Relaxed surfaces of ZrN (Fm-3m)

Miller indices refer to the conventional cell with roughly a = 4.6 Å. A slab's termination, or an adsorbate's site, needn't be the most stable one. Unless it was free, the lattice is the bulk crystal's, which may come from another functional.

A (111) slab with N beyond the crystal's formula (N6Zr5), relaxed in r2SCAN:
11
Lattice="3.2428 0 0 -1.6214 2.8083 0 0 0 28.2387" pbc="T T F"
N 0 1.872 7.825
Zr 0 0 8.58
N 1.621 0.936 10.261
Zr 0 1.872 11.461
N 0 0 12.751
Zr 1.621 0.936 14.119
N 0 1.872 15.488
Zr 0 0 16.778
N 1.621 0.936 17.978
Zr 0 1.872 19.659
N 0 0 20.414

A (111) slab with Zr beyond the crystal's formula (N5Zr6), relaxed in r2SCAN:
11
Lattice="3.2428 0 0 -1.6214 2.8083 0 0 0 28.2387" pbc="T T F"
Zr 0 0 7.56
N 1.621 0.936 8.848
Zr 0 1.872 10.11
N 0 0 11.465
Zr 1.621 0.936 12.837
N 0 1.872 14.119
Zr 0 0 15.402
N 1.621 0.936 16.774
Zr 0 1.872 18.129
N 0 0 19.391
Zr 1.621 0.936 20.679
